Relaxed point defects in InSc2Cu3O6 (P63/mcm)

Each is one defect in a periodic cell, named by the atoms that it adds and removes. Nearby atoms may have rearranged, and its site needn't be the most stable one. Unless it was free, the lattice is the bulk crystal's, which may come from another functional.

One O vacancy (Cu18In6O35Sc12, charge +2), loosely relaxed in r2SCAN:
71
Lattice="8.4422 4.8741 0 0 9.7482 0 0 0 11.4282" pbc="T T T"
Sc 5.67 6.493 0.013
In 5.635 9.75 0.045
Sc 5.664 13.004 0.003
In 2.839 4.875 0.102
In 8.412 4.873 0.051
O 1.9 3.149 1.001
O 4.767 4.874 1.046
O 1.896 6.606 0.999
O 4.623 8.078 0.994
O 4.623 11.42 0.993
O 7.509 6.552 1.071
O 7.58 9.749 1.062
O 7.499 12.937 1.068
Cu 1.838 3.077 2.82
Cu 1.812 6.701 2.818
Cu 4.653 8.086 2.825
Cu 4.677 11.439 2.824
Cu 4.789 4.869 2.861
Cu 7.606 6.476 2.888
Cu 1.078 9.667 2.943
Cu 7.561 9.767 2.895
Cu 7.562 12.996 2.887
O 1.821 3.191 4.639
O 1.816 6.566 4.64
O 1.893 9.745 4.647
O 4.749 4.874 4.663
O 7.509 6.521 4.7
O 4.677 8.095 4.651
O 7.555 9.753 4.71
O 4.682 11.407 4.651
O 7.505 12.977 4.701
In 2.798 4.877 5.634
Sc 5.622 3.249 5.718
Sc 5.624 6.503 5.712
Sc 2.809 8.137 5.68
In 5.624 9.749 5.721
Sc 2.812 11.359 5.668
In 8.441 4.878 5.817
Sc -0.001 6.498 5.767
Sc 8.441 8.131 5.759
O 3.75 3.221 6.691
O 3.752 6.527 6.697
O 0.981 1.673 6.784
O 0.924 4.874 6.768
O 6.5 4.878 6.777
O 0.977 8.086 6.789
O 6.577 8.079 6.771
O 3.694 9.751 6.755
O 6.575 11.419 6.772
Cu 3.77 3.294 8.508
Cu 3.775 6.446 8.514
Cu 0.988 1.596 8.61
Cu 0.967 4.858 8.6
Cu 6.518 4.872 8.601
Cu 6.598 8.058 8.598
Cu 0.972 8.193 8.612
Cu 3.613 9.751 8.59
Cu 6.595 11.441 8.597
O 3.84 3.311 10.335
O 3.839 6.436 10.341
O 0.955 4.874 10.432
O 6.554 4.874 10.429
O 6.608 8.091 10.427
O 3.647 9.75 10.44
O 6.608 11.403 10.424
O 0.98 1.578 10.456
O 0.981 8.175 10.457
Sc 2.913 1.781 11.196
Sc 2.915 7.971 11.195
Sc 0.019 3.267 11.422
Sc 0.019 6.48 11.42

One O vacancy (Cu18In6O35Sc12, charge +1, atomic moments summing to 0.8 μB), relaxed in r2SCAN:
71
Lattice="8.4422 4.8741 0 0 9.7482 0 0 0 11.4282" pbc="T T T"
In 2.841 4.873 0.073
In 5.625 9.749 0.05
In 0.121 9.749 0.322
O 1.886 3.182 1.007
O 4.772 4.873 1.027
O 1.887 6.568 1.007
O 4.629 8.073 0.993
O 4.633 11.422 0.994
O 7.447 6.645 1.084
O 7.571 9.749 1.058
O 7.448 12.854 1.082
Cu 1.828 3.09 2.824
Cu 4.785 4.872 2.848
Cu 1.824 6.656 2.824
Cu 4.643 8.084 2.819
Cu 1.314 9.754 2.757
Cu 4.654 11.416 2.82
Cu 7.565 6.563 2.899
Cu 7.562 9.757 2.889
Cu 7.587 12.923 2.897
O 1.815 3.195 4.648
O 1.816 6.552 4.65
O 4.67 8.087 4.649
O 1.868 9.749 4.608
O 4.672 11.411 4.65
O 4.75 4.874 4.662
O 7.494 6.532 4.718
O 7.553 9.75 4.708
O 7.5 12.966 4.716
In 2.8 4.874 5.647
Sc 5.62 3.252 5.728
Sc 5.619 6.497 5.731
Sc 2.796 8.141 5.657
In 5.612 9.749 5.701
Sc 2.8 11.355 5.656
In 8.441 4.876 5.776
Sc 8.436 8.129 5.767
Sc 8.439 11.371 5.769
O 3.745 3.213 6.7
O 3.742 6.535 6.701
O 3.68 9.749 6.738
O 0.977 1.661 6.778
O 0.921 4.874 6.77
O 6.51 4.876 6.796
O 0.977 8.092 6.781
O 6.563 8.094 6.758
O 6.564 11.405 6.757
Cu 3.752 3.256 8.521
Cu 3.75 6.489 8.522
Cu 0.973 1.585 8.611
Cu 0.957 4.869 8.598
Cu 6.638 4.873 8.63
Cu 6.576 8.095 8.577
Cu 0.964 8.182 8.613
Cu 3.608 9.749 8.577
Cu 6.58 11.411 8.576
O 3.824 3.279 10.347
O 3.819 6.464 10.347
O 0.947 4.874 10.42
O 6.59 8.113 10.397
O 3.64 9.748 10.429
O 6.594 11.384 10.395
O 0.97 1.605 10.45
O 6.67 4.876 10.475
O 0.97 8.146 10.451
Sc 2.878 7.996 11.249
Sc 2.877 1.752 11.251
Sc 0.006 3.257 11.404
Sc 0.01 6.492 11.407
Sc 5.695 6.483 11.409
Sc 5.695 13.015 11.4

One Sc vacancy (Cu18In6O36Sc11, charge -3), relaxed in r2SCAN:
71
Lattice="8.4422 4.8741 0 0 9.7482 0 0 0 11.4282" pbc="T T T"
In 2.737 4.829 0.001
Sc 0.001 6.447 0.002
Sc 2.812 8.122 0.008
O 4.696 4.846 1
O 4.705 11.386 0.999
O 7.479 13.004 1.002
O 2.114 3.181 1.123
O 7.326 6.323 1.122
O 1.854 6.561 1.088
O 4.646 8.073 1.086
O 1.942 9.736 1.086
O 7.437 9.986 1.122
Cu 4.746 4.854 2.813
Cu 4.679 11.391 2.815
Cu 7.481 12.972 2.816
Cu 1.99 3.189 2.892
Cu 7.4 6.402 2.892
Cu 1.874 6.591 2.893
Cu 4.607 8.077 2.892
Cu 1.981 9.726 2.892
Cu 7.469 9.884 2.892
O 1.855 3.219 4.711
O 4.725 4.896 4.654
O 7.485 6.534 4.709
O 1.87 6.563 4.722
O 4.64 8.091 4.723
O 1.935 9.729 4.723
O 7.54 9.751 4.711
O 4.656 11.39 4.659
O 7.508 12.964 4.657
Sc 5.628 3.251 5.628
Sc 2.813 1.63 5.716
In 2.823 4.881 5.706
Sc 0.002 6.499 5.711
Sc 5.629 6.502 5.712
Sc 8.441 8.128 5.711
In -0.001 9.744 5.712
In 5.62 9.755 5.718
Sc 2.814 8.128 5.794
O 0.954 1.661 6.713
O 3.803 3.22 6.701
O 0.903 4.878 6.713
O 6.506 4.852 6.701
O 6.586 8.092 6.714
O 6.575 11.438 6.702
O 3.785 6.519 6.767
O 0.936 8.09 6.767
O 3.718 9.77 6.771
Cu 1.041 1.535 8.531
Cu 3.829 3.208 8.533
Cu 6.457 4.83 8.532
Cu 0.973 5.007 8.532
Cu 6.447 8.056 8.533
Cu 6.586 11.471 8.533
Cu 3.767 6.529 8.61
Cu 0.96 8.095 8.61
Cu 3.701 9.715 8.612
O 1.116 1.443 10.299
O 3.796 3.2 10.34
O 6.496 4.859 10.338
O 1.001 5.113 10.303
O 6.333 8.053 10.302
O 6.59 11.434 10.338
O 3.734 6.515 10.425
O 0.96 8.128 10.425
O 3.745 9.719 10.425
Sc 2.77 1.649 11.424
In 8.44 4.961 11.425
Sc 5.672 6.522 11.426
In 5.705 9.701 11.42
Sc 5.626 12.993 11.417

One Sc vacancy (Cu18In6O36Sc11, charge -2, atomic moments summing to 1 μB), relaxed in r2SCAN:
71
Lattice="8.4422 4.8741 0 0 9.7482 0 0 0 11.4282" pbc="T T T"
In 2.736 4.828 0.003
Sc 0.002 6.452 0.001
Sc 2.813 8.122 0.009
O 4.697 4.848 1.004
O 4.707 11.382 1.003
O 7.481 13.005 1.005
O 2.118 3.181 1.126
O 7.326 6.325 1.123
O 1.855 6.562 1.089
O 4.647 8.076 1.086
O 1.941 9.735 1.089
O 7.439 9.987 1.122
Cu 4.76 4.854 2.812
Cu 4.683 11.385 2.816
Cu 7.482 12.964 2.817
Cu 1.995 3.185 2.892
Cu 7.392 6.398 2.89
Cu 1.868 6.593 2.891
Cu 4.606 8.074 2.89
Cu 1.982 9.725 2.891
Cu 7.47 9.898 2.889
O 1.855 3.219 4.709
O 4.727 4.893 4.65
O 7.484 6.534 4.706
O 1.868 6.563 4.719
O 4.642 8.09 4.719
O 1.932 9.73 4.719
O 7.538 9.753 4.706
O 4.657 11.39 4.658
O 7.506 12.962 4.657
Sc 5.627 3.25 5.636
Sc 2.813 1.631 5.716
In 2.823 4.88 5.706
Sc 0.002 6.5 5.713
Sc 5.629 6.501 5.712
Sc 8.441 8.128 5.711
In 5.62 9.754 5.72
In 8.44 14.618 5.713
Sc 2.815 8.127 5.786
O 0.953 1.661 6.715
O 3.802 3.219 6.707
O 0.903 4.879 6.716
O 6.506 4.852 6.707
O 6.586 8.091 6.716
O 6.576 11.437 6.707
O 3.783 6.52 6.768
O 0.939 8.09 6.769
O 3.715 9.769 6.772
Cu 1.043 1.534 8.531
Cu 3.828 3.206 8.537
Cu 6.454 4.823 8.535
Cu 0.976 5.019 8.534
Cu 6.439 8.05 8.532
Cu 6.593 11.481 8.535
Cu 3.771 6.536 8.609
Cu 0.963 8.096 8.609
Cu 3.685 9.721 8.611
O 1.116 1.441 10.296
O 3.796 3.2 10.34
O 6.497 4.856 10.338
O 1.001 5.114 10.3
O 6.331 8.051 10.298
O 6.591 11.432 10.337
O 3.733 6.51 10.421
O 0.959 8.13 10.42
O 3.743 9.719 10.42
Sc 2.771 1.648 11.425
In 8.44 4.962 11.426
Sc 5.67 6.522 11.424
In 5.705 9.701 11.416
Sc 5.627 12.991 11.416

One In vacancy (Cu18In5O36Sc12, charge -3), loosely relaxed in r2SCAN:
71
Lattice="8.4422 4.8741 0 0 9.7482 0 0 0 11.4282" pbc="T T T"
Sc 5.712 6.45 0
Sc 0.006 6.587 -0.001
Sc 2.736 8.167 -0.001
In 5.63 9.747 0.01
Sc 5.709 13.04 0.001
O 4.671 8.084 1.005
O 7.55 9.746 1.005
O 4.671 11.408 1.007
O 1.867 3.225 1.083
O 4.717 4.872 1.083
O 1.868 6.519 1.082
O 7.376 6.728 1.113
O 2.143 9.747 1.112
O 7.376 12.764 1.111
Cu 4.667 8.08 2.814
Cu 7.555 9.754 2.814
Cu 4.669 11.419 2.816
Cu 1.863 3.225 2.89
Cu 4.709 4.884 2.89
Cu 1.877 6.513 2.889
Cu 7.431 6.651 2.889
Cu 2.049 9.757 2.888
Cu 7.415 12.832 2.889
O 1.866 3.232 4.718
O 4.711 4.876 4.719
O 1.867 6.515 4.718
O 7.484 6.534 4.713
O 4.665 8.075 4.657
O 1.918 9.749 4.712
O 7.56 9.748 4.657
O 4.662 11.42 4.658
O 7.483 12.959 4.712
Sc 5.623 3.247 5.71
In 8.441 4.874 5.718
Sc 0 6.493 5.713
Sc 5.626 6.501 5.715
Sc 2.819 8.121 5.709
Sc 8.441 8.129 5.711
In 5.63 9.748 5.653
Sc 2.82 11.375 5.713
In 2.814 4.874 5.775
O 0.961 1.665 6.714
O 6.521 4.873 6.716
O 0.962 8.085 6.713
O 6.576 8.107 6.708
O 3.733 9.747 6.705
O 6.576 11.391 6.706
O 3.781 3.201 6.766
O 0.882 4.874 6.767
O 3.78 6.548 6.768
Cu 1.037 1.789 8.537
Cu 6.386 4.86 8.54
Cu 1.024 7.96 8.536
Cu 6.57 8.102 8.536
Cu 3.74 9.735 8.533
Cu 6.584 11.394 8.535
Cu 3.774 3.202 8.608
Cu 0.886 4.866 8.609
Cu 3.782 6.542 8.61
O 1.074 1.852 10.314
O 6.304 4.87 10.316
O 1.075 7.889 10.312
O 6.582 8.098 10.344
O 3.731 9.744 10.341
O 6.583 11.392 10.343
O 3.777 3.209 10.418
O 0.898 4.871 10.419
O 3.779 6.534 10.419
Sc 0.003 3.156 11.427
In 2.817 4.873 11.415
Sc 2.74 11.323 11.426

One interstitial O atom (Cu18In6O37Sc12, charge -2), loosely relaxed in r2SCAN:
73
Lattice="8.4422 4.8741 0 0 9.7482 0 0 0 11.4282" pbc="T T T"
In 2.818 4.874 0.069
In 5.629 9.749 0.11
In 0.004 9.747 0.495
O 1.843 3.188 1.008
O 4.765 4.873 1.007
O 1.841 6.561 1.006
O 7.394 6.689 0.986
O 4.65 8.049 1.004
O 2.1 9.746 0.984
O 7.589 9.75 1.004
O 4.652 11.447 1.003
O 7.396 12.806 0.984
Cu 1.812 3.138 2.837
Cu 4.828 4.883 2.838
Cu 1.813 6.619 2.837
Cu 7.374 6.68 2.842
Cu 4.633 8.021 2.845
O 0.001 9.745 2.841
Cu 2.106 9.724 2.839
Cu 7.601 9.787 2.842
Cu 4.672 11.462 2.841
Cu 7.388 12.779 2.84
O 1.842 3.182 4.671
O 4.771 4.872 4.675
O 1.84 6.563 4.674
O 7.398 6.683 4.703
O 4.654 8.05 4.69
O 2.097 9.744 4.699
O 7.588 9.75 4.686
O 4.656 11.441 4.684
O 7.4 12.807 4.7
In 0.004 9.743 5.214
In 2.817 4.872 5.614
In 5.63 9.748 5.596
Sc 5.647 6.496 5.779
Sc 2.81 8.134 5.774
Sc 8.44 8.111 5.771
Sc 2.813 11.359 5.77
Sc 8.441 11.384 5.777
Sc 5.646 12.996 5.774
O 0.923 1.589 6.709
O 3.755 3.249 6.743
O 0.943 4.872 6.746
O 6.613 4.872 6.713
O 3.753 6.493 6.746
O 0.923 8.158 6.712
O 6.561 8.142 6.762
O 3.776 9.747 6.761
O 6.559 11.353 6.763
Cu 0.858 1.477 8.558
Cu 3.732 3.274 8.554
Cu 0.975 4.861 8.556
Cu 6.755 4.866 8.56
Cu 3.741 6.47 8.556
Cu 6.534 8.182 8.564
Cu 0.845 8.28 8.559
Cu 3.823 9.748 8.563
Cu 6.538 11.323 8.564
O 0.919 1.589 10.41
O 3.754 3.248 10.368
O 0.941 4.873 10.37
O 6.615 4.874 10.41
O 3.753 6.496 10.368
O 6.557 8.144 10.367
O 0.919 8.161 10.408
O 3.779 9.749 10.366
O 6.557 11.352 10.366
Sc 5.643 6.496 11.346
Sc 2.807 8.135 11.345
Sc 8.438 8.111 11.349
Sc 2.809 11.362 11.349
Sc 8.44 11.385 11.345
Sc 5.642 13.001 11.345

One interstitial O atom (Cu18In6O37Sc12, charge -1, atomic moments summing to 1 μB), loosely relaxed in r2SCAN:
73
Lattice="8.4422 4.8741 0 0 9.7482 0 0 0 11.4282" pbc="T T T"
In 2.813 4.866 0.063
In 5.631 9.745 0.086
In 0.008 0.011 0.347
O 1.839 3.18 1.013
O 4.759 4.871 1.012
O 1.844 6.555 1.009
O 7.397 6.667 1.005
O 4.652 8.054 1.016
O 2.075 9.733 1
O 7.583 9.746 1.011
O 4.653 11.436 1.013
O 7.426 12.85 0.986
O 0.058 0.122 2.847
Cu 1.828 3.164 2.84
Cu 4.786 4.871 2.839
Cu 1.828 6.579 2.837
Cu 4.636 8.021 2.846
Cu 2.031 9.702 2.849
Cu 7.609 9.786 2.841
Cu 4.674 11.468 2.842
Cu 7.449 12.861 2.835
Cu 7.399 6.614 2.854
O 1.839 3.178 4.671
O 4.762 4.873 4.672
O 1.846 6.555 4.67
O 7.397 6.663 4.703
O 4.655 8.052 4.679
O 2.073 9.734 4.699
O 7.581 9.744 4.675
O 4.655 11.433 4.674
O 7.426 12.85 4.69
In 0.006 0.006 5.355
In 2.815 4.865 5.624
In 5.629 9.747 5.613
Sc 5.631 6.492 5.783
Sc 2.812 8.122 5.775
Sc 8.439 8.121 5.773
Sc 2.82 11.363 5.771
Sc 8.439 11.385 5.757
Sc 5.645 12.995 5.755
O 0.925 1.595 6.712
O 3.762 3.241 6.741
O 0.933 4.875 6.741
O 6.6 4.872 6.716
O 3.75 6.494 6.747
O 0.927 8.148 6.713
O 6.564 11.363 6.749
O 6.562 8.129 6.756
O 3.763 9.743 6.755
Cu 0.868 1.496 8.554
Cu 3.74 3.266 8.556
Cu 0.964 4.865 8.555
Cu 6.717 4.867 8.557
Cu 3.741 6.472 8.559
Cu 0.865 8.247 8.553
Cu 6.547 8.152 8.562
Cu 3.791 9.747 8.561
Cu 6.551 11.345 8.558
O 0.922 1.594 10.403
O 3.759 3.238 10.373
O 0.933 4.871 10.372
O 6.603 4.876 10.403
O 3.754 6.495 10.373
O 6.561 8.127 10.369
O 0.926 8.152 10.398
O 3.765 9.745 10.37
O 6.562 11.361 10.368
Sc 5.633 6.494 11.348
Sc 2.81 8.123 11.345
Sc 8.436 8.118 11.349
Sc 2.814 11.362 11.352
Sc 8.441 11.384 11.355
Sc 5.644 12.997 11.359

One interstitial Cu atom (Cu19In6O36Sc12, charge +1), loosely relaxed in r2SCAN:
73
Lattice="8.4422 4.8741 0 0 9.7482 0 0 0 11.4282" pbc="T T T"
O 1.863 3.197 0.988
O 4.727 4.875 1.039
O 7.489 6.536 1.033
O 1.865 6.557 0.99
O 1.928 9.747 1.021
O 7.52 9.748 0.981
O 4.668 11.416 1.049
O 7.486 12.965 1.034
O 4.667 8.087 1.053
Cu 3.923 9.745 2.102
Cu 1.831 3.181 2.809
Cu 1.852 6.571 2.81
Cu 7.501 9.75 2.806
Cu 4.778 4.881 2.865
Cu 7.452 6.526 2.858
Cu 4.849 7.759 2.895
Cu 1.705 9.741 2.852
Cu 4.853 11.728 2.89
Cu 7.432 12.983 2.859
O 1.847 3.205 4.63
O 1.848 6.54 4.631
O 7.529 9.747 4.631
O 4.742 4.873 4.686
O 7.467 6.519 4.679
O 4.686 8.037 4.694
O 1.87 9.742 4.663
O 4.688 11.455 4.688
O 7.465 12.976 4.679
Sc 2.805 1.63 5.684
In 2.8 4.872 5.669
In 8.427 4.873 5.738
Sc 2.803 8.113 5.689
Sc 8.435 8.126 5.678
In 5.622 9.746 5.681
Sc 8.436 11.369 5.677
Sc 5.628 3.263 5.763
Sc 5.631 6.484 5.762
O 0.961 1.673 6.715
O 3.744 3.218 6.724
O 0.887 4.874 6.704
O 3.745 6.525 6.725
O 0.958 8.072 6.718
O 6.594 8.099 6.72
O 3.702 9.748 6.705
O 6.592 11.396 6.718
O 6.53 4.873 6.788
Cu 0.971 1.682 8.533
Cu 3.763 3.229 8.54
Cu 0.892 4.873 8.53
Cu 3.77 6.526 8.541
Cu 6.612 8.049 8.533
Cu 0.955 8.073 8.534
Cu 3.679 9.743 8.533
Cu 6.614 11.449 8.532
Cu 6.519 4.872 8.601
O 0.952 1.652 10.363
O 3.79 3.227 10.37
O 0.896 4.878 10.368
O 6.521 4.877 10.418
O 3.792 6.526 10.37
O 0.948 8.097 10.364
O 6.596 8.05 10.361
O 3.732 9.75 10.371
O 6.598 11.448 10.36
Sc 2.802 1.655 11.327
Sc 2.799 8.096 11.32
In 5.679 9.751 11.274
Sc 0.005 3.249 11.411
Sc 5.633 3.262 11.421
In 2.813 4.877 11.415
In 8.438 4.876 11.413
Sc 0.006 6.503 11.417
Sc 5.635 6.49 11.426

One interstitial Sc atom (Cu18In6O36Sc13, charge +3), relaxed in r2SCAN:
73
Lattice="8.4422 4.8741 0 0 9.7482 0 0 0 11.4282" pbc="T T T"
In 2.764 4.866 0.008
O 1.809 3.166 0.979
O 7.446 6.534 1.03
O 1.814 6.571 0.979
O 7.484 9.738 0.989
O 7.444 12.962 1.035
O 4.677 4.866 1.054
O 1.988 9.737 1.139
O 4.495 8.223 1.158
O 4.494 11.24 1.165
Sc 3.509 9.724 2.471
Cu 1.829 3.185 2.804
Cu 7.468 6.528 2.842
Cu 1.828 6.56 2.803
Cu 7.548 9.747 2.815
Cu 7.46 13.004 2.847
Cu 4.782 4.88 2.871
Cu 5.018 7.592 2.867
Cu 0.887 9.778 2.913
Cu 5.032 11.849 2.866
O 2.342 9.745 4.239
O 1.91 3.207 4.618
O 1.907 6.553 4.617
O 4.787 8.085 4.633
O 7.61 9.756 4.639
O 4.793 11.432 4.641
O 4.817 4.881 4.682
O 7.53 6.532 4.654
O 7.531 12.987 4.659
Sc 2.904 8.117 5.641
Sc 2.907 11.392 5.641
In 0.012 0.01 5.725
Sc 0.075 3.269 5.691
In 2.868 4.881 5.65
Sc 0.075 6.499 5.688
In 5.719 9.758 5.729
Sc 5.683 6.506 5.774
Sc 5.683 13.01 5.782
O 1.059 1.602 6.661
O 3.801 3.209 6.708
O 0.967 4.883 6.709
O 3.803 6.552 6.708
O 6.674 8.093 6.74
O 1.057 8.162 6.662
O 3.752 9.755 6.672
O 6.678 11.422 6.748
O 6.574 4.886 6.782
Cu 0.99 1.574 8.509
Cu 3.773 3.206 8.534
Cu 0.933 4.875 8.535
Cu 3.78 6.538 8.534
Cu 0.971 8.179 8.51
Cu 3.668 9.748 8.509
Cu 6.5 4.874 8.605
Cu 6.575 8.047 8.558
Cu 6.598 11.453 8.569
O 3.676 9.741 10.347
O 0.886 1.61 10.351
O 3.763 3.212 10.378
O 0.863 4.873 10.367
O 6.445 4.87 10.431
O 3.762 6.518 10.377
O 6.509 8.044 10.389
O 0.878 8.123 10.352
O 6.513 11.437 10.4
Sc 2.741 1.652 11.243
Sc 2.737 8.082 11.23
In 5.603 9.74 11.316
Sc 5.585 3.263 11.414
In 8.388 4.87 11.409
Sc 5.582 6.478 11.422
Sc 8.397 8.129 11.377
Sc 8.398 11.358 11.399

One interstitial Sc atom (Cu18In6O36Sc13, charge +2, atomic moments summing to 0.8 μB), relaxed in r2SCAN:
73
Lattice="8.4422 4.8741 0 0 9.7482 0 0 0 11.4282" pbc="T T T"
In 2.769 4.871 0.027
In 8.405 4.874 0.082
O 1.805 3.16 0.971
O 1.812 6.581 0.97
O 7.431 6.574 1.005
O 7.505 9.747 0.989
O 7.431 12.924 1.005
O 4.686 4.871 1.067
O 2.034 9.744 1.136
O 4.519 8.226 1.162
O 4.518 11.271 1.163
Sc 3.569 9.748 2.452
Cu 1.784 3.148 2.801
Cu 1.811 6.553 2.799
Cu 7.463 6.553 2.838
Cu 7.551 9.752 2.822
Cu 7.469 12.952 2.838
Cu 4.806 4.877 2.895
Cu 5.083 7.627 2.88
Cu 5.09 11.869 2.878
Cu 0.921 9.752 2.989
O 2.513 9.743 4.196
O 1.887 3.198 4.616
O 1.89 6.546 4.615
O 4.81 4.876 4.712
O 7.415 6.653 4.667
O 4.792 8.061 4.656
O 7.609 9.751 4.651
O 4.789 11.441 4.652
O 7.42 12.851 4.667
In 8.424 4.878 5.489
In 2.85 4.874 5.639
Sc 2.888 8.121 5.629
Sc 2.888 11.376 5.632
Sc 0.053 3.25 5.715
Sc 0.057 6.504 5.715
In 5.707 9.752 5.706
Sc 5.676 6.505 5.827
Sc 5.675 12.998 5.825
O 1.027 1.554 6.623
O 1.031 8.199 6.623
O 3.768 3.198 6.712
O 0.963 4.876 6.717
O 3.766 6.551 6.714
O 3.745 9.75 6.677
O 6.627 4.877 6.77
O 6.654 8.116 6.783
O 6.654 11.389 6.781
Cu 0.963 1.477 8.481
Cu 3.757 3.194 8.533
Cu 0.94 4.875 8.535
Cu 3.761 6.548 8.534
Cu 0.961 8.274 8.482
Cu 3.67 9.751 8.507
Cu 6.623 4.874 8.601
Cu 6.552 8.072 8.587
Cu 6.565 11.439 8.586
O 0.888 1.591 10.34
O 0.888 8.154 10.342
O 3.692 9.748 10.344
O 3.76 3.223 10.375
O 0.878 4.875 10.363
O 6.473 4.877 10.432
O 3.76 6.521 10.376
O 6.498 8.063 10.404
O 6.504 11.434 10.403
Sc 2.742 1.651 11.233
Sc 2.742 8.096 11.23
In 5.611 9.75 11.342
Sc 5.593 3.272 11.407
Sc 5.589 6.48 11.421
Sc 8.397 8.127 11.36
Sc 8.401 11.368 11.372

One interstitial In atom (Cu18In7O36Sc12, charge +3), loosely relaxed in r2SCAN:
73
Lattice="8.4422 4.8741 0 0 9.7482 0 0 0 11.4282" pbc="T T T"
Sc 0.014 3.257 0.004
In 2.819 4.874 0.025
Sc 0.017 6.491 0.01
O 1.881 3.171 1.003
O 1.885 6.58 1.003
O 7.515 9.747 1
O 4.738 4.873 1.074
O 7.497 6.526 1.062
O 4.646 8.159 1.075
O 1.988 9.744 1.075
O 4.654 11.334 1.079
O 7.5 12.976 1.069
In 3.815 9.735 2.524
Cu 1.844 3.179 2.82
Cu 1.861 6.572 2.82
Cu 7.497 9.752 2.819
Cu 4.788 4.875 2.89
Cu 7.462 6.503 2.882
Cu 4.965 7.598 2.883
Cu 1.401 9.737 2.879
Cu 5.017 11.84 2.889
Cu 7.46 13.008 2.886
O 1.854 3.193 4.638
O 1.853 6.555 4.639
O 4.672 8.076 4.649
O 7.52 9.75 4.64
O 4.744 4.87 4.696
O 7.465 6.511 4.69
O 1.88 9.744 4.652
O 4.685 11.423 4.658
O 7.466 12.99 4.692
Sc 2.799 1.647 5.747
In 2.796 4.874 5.672
Sc 8.438 8.134 5.684
Sc 8.44 11.364 5.688
Sc 5.627 3.261 5.792
In 8.417 4.877 5.78
Sc 5.627 6.49 5.779
Sc 2.794 8.103 5.751
In 5.645 9.749 5.753
O 0.957 1.672 6.728
O 3.75 3.219 6.737
O 0.888 4.875 6.721
O 3.751 6.529 6.731
O 0.952 8.079 6.731
O 6.595 8.087 6.733
O 3.708 9.749 6.71
O 6.597 11.412 6.739
O 6.506 4.879 6.793
Cu 0.953 1.662 8.545
Cu 6.62 8.028 8.547
Cu 0.936 8.087 8.548
Cu 3.677 9.743 8.536
Cu 3.774 3.226 8.557
Cu 0.902 4.872 8.555
Cu 6.481 4.875 8.611
Cu 3.78 6.528 8.55
Cu 6.632 11.484 8.554
O 0.938 1.637 10.375
O 3.815 3.234 10.39
O 0.909 4.876 10.395
O 6.51 4.874 10.431
O 3.812 6.513 10.383
O 6.605 8.033 10.377
O 0.93 8.109 10.378
O 3.73 9.749 10.371
O 6.608 11.465 10.383
Sc 2.793 8.076 11.24
In 5.694 9.748 11.235
Sc 2.796 1.673 11.251
Sc 5.649 3.268 11.423
In 8.433 4.877 11.412
Sc 5.648 6.481 11.422

One interstitial In atom (Cu18In7O36Sc12, charge +1), relaxed in r2SCAN:
73
Lattice="8.4422 4.8741 0 0 9.7482 0 0 0 11.4282" pbc="T T T"
In 2.822 4.871 0.026
O 1.853 3.193 1.033
O 4.758 4.87 1.036
O 1.851 6.55 1.033
O 7.473 6.566 1.014
O 4.676 8.09 1.033
O 1.951 9.746 1.007
O 7.546 9.746 1.031
O 4.676 11.4 1.032
O 7.471 12.927 1.015
In 8.403 4.853 2.725
Cu 7.174 7.111 2.84
Cu 2.535 9.756 2.835
Cu 7.144 12.361 2.839
Cu 1.836 3.178 2.852
Cu 4.777 4.878 2.855
Cu 1.843 6.573 2.851
Cu 4.679 8.102 2.853
Cu 7.514 9.745 2.851
Cu 4.687 11.368 2.853
O 1.851 3.199 4.67
O 4.752 4.873 4.672
O 1.852 6.546 4.667
O 7.427 6.642 4.666
O 4.676 8.093 4.672
O 2.041 9.748 4.666
O 7.541 9.746 4.67
O 4.676 11.398 4.672
O 7.426 12.854 4.662
In 2.818 4.873 5.675
Sc 0.003 6.485 5.733
Sc 5.624 6.507 5.735
Sc 2.828 8.119 5.732
Sc 8.441 8.135 5.738
In 0.004 9.747 5.695
In 5.633 9.745 5.733
Sc 2.829 11.374 5.735
Sc 5.622 12.988 5.736
O 0.949 1.64 6.707
O 3.769 3.226 6.745
O 0.917 4.876 6.745
O 6.551 4.875 6.706
O 3.768 6.522 6.746
O 0.952 8.105 6.706
O 6.584 8.097 6.767
O 3.725 9.746 6.764
O 6.587 11.397 6.763
Cu 0.975 1.689 8.525
Cu 6.504 4.877 8.523
Cu 0.977 8.061 8.524
Cu 3.765 3.23 8.566
Cu 0.928 4.873 8.567
Cu 3.768 6.521 8.568
Cu 6.589 8.083 8.579
Cu 3.716 9.742 8.576
Cu 6.598 11.413 8.576
O 0.979 8.06 10.35
O 0.977 1.682 10.351
O 3.774 3.221 10.392
O 0.918 4.872 10.393
O 6.504 4.873 10.35
O 3.774 6.522 10.393
O 6.592 8.086 10.394
O 3.722 9.744 10.391
O 6.592 11.404 10.393
In 0.007 9.744 11.192
Sc 5.622 3.245 11.402
Sc 0.009 3.258 11.402
Sc 0.012 6.485 11.4
Sc 5.623 6.498 11.407
Sc 2.826 8.113 11.402
In 5.634 9.745 11.401
Sc 2.828 11.377 11.399
